Relaxed surfaces of AcBeSi (P63/mmc)

Miller indices refer to the conventional cell with roughly a = 4.1 Å, c = 9.2 Å. A slab's termination, or an adsorbate's site, needn't be the most stable one. Unless it was free, the lattice is the bulk crystal's, which may come from another functional.

A (10-12) slab (8 Ac, 8 Be and 8 Si atoms, net moment 1.5 μB), relaxed in r2SCAN:
24
Lattice="4.0854 0 0 0 11.6885 0 0 0 25.1868" pbc="T T F"
Si 0 7.089 8.157
Be 2.043 1.19 8.282
Ac 2.043 9.527 8.28
Ac 0 3.799 8.35
Si 0 0.432 8.848
Be 2.043 6.353 8.939
Si 2.043 4.754 10.674
Be 0 10.634 10.675
Ac 2.043 1.554 11.26
Ac 0 7.379 11.266
Be 0 4.075 11.64
Si 2.043 9.944 11.592
Be 2.043 8.592 13.546
Si 0 2.723 13.595
Ac 2.043 5.289 13.921
Ac 0 11.114 13.927
Be 2.043 2.033 14.512
Si 0 7.913 14.513
Be 0 6.314 16.248
Si 2.043 0.547 16.339
Ac 2.043 8.868 16.837
Ac 0 3.14 16.907
Be 0 11.477 16.905
Si 2.043 5.578 17.029

A (10-11) slab (16 Ac, 16 Be and 16 Si atoms, net moment 3.4 μB), relaxed in r2SCAN:
48
Lattice="4.0854 0 0 0 19.9065 0 0 0 29.028" pbc="T T F"
Ac 0 4.259 8.079
Be 0 11.405 8.471
Be 2.043 1.906 8.587
Si 2.043 11.178 9.164
Si 0 1.324 9.368
Ac 2.043 18.638 9.494
Ac 0 8.557 9.572
Si 2.043 6.023 9.861
Si 0 16.351 10.078
Be 0 5.622 10.987
Ac 0 13.19 11.024
Be 2.043 15.817 11.012
Ac 2.043 3.102 11.316
Be 2.043 10.42 11.386
Be 0 0.454 11.543
Si 0 10.051 12.469
Si 2.043 0.065 12.614
Ac 2.043 7.444 12.823
Ac 0 17.418 12.994
Si 2.043 14.714 13.068
Si 0 4.845 13.215
Be 0 14.331 14.177
Be 2.043 4.429 14.314
Ac 2.043 11.781 14.435
Ac 0 1.837 14.593
Be 0 9.189 14.714
Be 2.043 19.194 14.851
Si 2.043 8.773 15.813
Ac 2.043 16.107 16.034
Si 0 18.811 15.96
Ac 0 6.174 16.205
Si 0 13.553 16.414
Si 2.043 3.567 16.559
Be 2.043 13.165 17.485
Be 0 3.198 17.642
Ac 0 10.516 17.712
Ac 2.043 0.428 18.004
Be 2.043 7.997 18.041
Be 0 17.707 18.016
Si 2.043 17.174 18.95
Si 0 7.596 19.167
Ac 2.043 5.061 19.456
Ac 0 14.887 19.534
Si 2.043 12.294 19.66
Si 0 2.44 19.864
Be 0 11.712 20.441
Be 2.043 2.213 20.557
Ac 2.043 9.359 20.949

A (20-23) slab (14 Ac, 14 Be and 14 Si atoms, net moment 2.4 μB), relaxed in r2SCAN with the first 15 atoms held:
42
Lattice="4.0854 0 0 2.0427 21.421 0 0 0 26.8123" pbc="T T F"
Si 4.085 15.31 11.741
Ac 2.043 17.915 11.87
Si 4.085 20.519 11.998
Be 2.043 9.517 12.51
Ac 4.085 12.121 12.638
Be 2.043 14.726 12.766
Si 4.085 3.723 13.278
Ac 2.043 6.328 13.406
Si 4.085 8.932 13.534
Be 4.085 19.351 14.046
Ac 4.085 0.534 14.174
Be 2.043 3.139 14.302
Si 2.043 13.557 14.815
Ac 4.085 16.162 14.943
Si 2.043 18.766 15.071
Ac 4.085 3.987 8.174
Be 2.043 1.548 8.289
Ac 4.085 19.664 8.697
Si 2.043 17.229 8.852
Si 4.085 0.847 8.965
Ac 2.043 14.014 9.527
Be 4.085 11.4 9.776
Be 4.085 16.604 9.752
Si 2.043 5.479 10.21
Ac 4.085 8.146 10.355
Si 2.043 10.71 10.456
Be 2.043 21.063 10.982
Ac 2.043 2.315 11.17
Be 4.085 4.892 11.232
Be 4.085 7.596 15.526
Ac 2.043 10.218 15.765
Be 4.085 12.989 15.831
Si 2.043 1.96 16.362
Si 2.043 6.961 16.416
Ac 4.085 4.56 16.616
Be 4.085 1.262 17.045
Be 2.043 17.541 17.036
Ac 4.086 20.12 17.284
Si 4.085 11.893 17.911
Si 4.086 16.953 17.95
Ac 2.043 14.599 18.121
Be 2.043 11.548 18.563

A (10-13) slab (20 Ac, 20 Be and 20 Si atoms, net moment 4.4 μB), relaxed in r2SCAN:
60
Lattice="4.0854 0 0 0 28.2284 0 0 0 27.4604" pbc="T T F"
Ac 0 0.321 8.036
Be 2.043 17.27 8.472
Be 0 3.421 8.591
Si 2.043 2.523 8.978
Ac 0 19.919 9.029
Ac 2.043 5.881 9.113
Si 0 16.727 9.085
Si 0 23.142 9.472
Si 2.043 9.105 9.576
Ac 0 11.454 10.093
Be 2.043 22.274 10.096
Ac 2.043 25.498 10.052
Be 0 8.225 10.22
Be 2.043 0.628 10.419
Be 0 14.776 10.483
Si 0 27.969 11.141
Si 2.043 13.834 11.177
Ac 0 3.07 11.539
Ac 2.043 17.119 11.517
Si 2.043 20.395 11.492
Si 0 6.326 11.608
Be 0 19.556 12.33
Be 2.043 5.451 12.41
Ac 0 22.859 12.58
Be 0 26.192 12.644
Ac 2.043 8.754 12.678
Be 2.043 12.082 12.682
Si 0 11.209 13.449
Si 2.043 25.337 13.405
Ac 2.043 0.405 13.73
Ac 0 14.52 13.73
Si 0 17.83 14.012
Si 2.043 3.702 14.055
Be 0 2.847 14.816
Be 2.043 16.957 14.778
Ac 2.043 20.285 14.782
Ac 0 6.18 14.88
Be 0 9.483 15.13
Be 2.043 23.588 15.05
Ac 2.043 11.92 15.943
Si 0 22.713 15.853
Ac 0 25.969 15.921
Si 2.043 8.644 15.968
Si 0 1.07 16.32
Si 2.043 15.205 16.283
Be 2.043 0.183 17.042
Be 0 14.263 16.978
Be 0 20.814 17.241
Ac 2.043 3.541 17.409
Be 2.043 6.765 17.364
Ac 0 17.585 17.367
Si 2.043 19.934 17.884
Si 0 5.897 17.989
Ac 2.043 23.158 18.347
Ac 0 9.12 18.431
Si 0 12.312 18.375
Si 2.043 26.516 18.483
Be 0 25.618 18.869
Be 2.043 11.769 18.988
Ac 0 0.49 19.424

A (11-24) slab (14 Ac, 14 Be and 14 Si atoms, net moment 5.8 μB), relaxed in r2SCAN:
42
Lattice="7.0761 0 0 0 12.3819 0 0 0 25.0088" pbc="T T F"
Ac 3.552 4.948 7.937
Ac 3.525 11.138 7.937
Si 4.65 1.862 8.065
Si 2.426 8.053 8.065
Be 2.51 1.714 8.306
Be 4.566 7.905 8.306
Si 1.151 0.36 9.442
Ac 7.058 3.464 9.381
Si 5.925 6.551 9.442
Ac 0.018 9.655 9.381
Be 5.88 0.431 9.457
Be 1.196 6.622 9.457
Si 2.362 5.203 10.908
Be 4.736 5.231 10.948
Be 2.34 11.422 10.948
Si 4.714 11.394 10.908
Ac 3.558 2.143 11.093
Ac 3.518 8.334 11.093
Ac 0 0.799 12.504
Be 1.185 3.894 12.504
Si 5.948 3.894 12.504
Ac 0 6.99 12.504
Si 1.128 10.085 12.504
Be 5.892 10.085 12.504
Ac 3.558 5.646 13.916
Ac 3.518 11.837 13.916
Si 2.362 2.586 14.1
Be 4.736 2.558 14.061
Be 2.34 8.749 14.061
Si 4.714 8.777 14.1
Be 1.196 1.167 15.552
Si 5.925 1.238 15.567
Ac 7.058 4.325 15.628
Si 1.151 7.429 15.567
Be 5.88 7.358 15.552
Ac 0.018 10.516 15.628
Be 2.51 6.075 16.703
Be 4.566 12.266 16.703
Si 4.65 5.927 16.944
Si 2.426 12.117 16.944
Ac 3.552 2.841 17.072
Ac 3.525 9.032 17.072
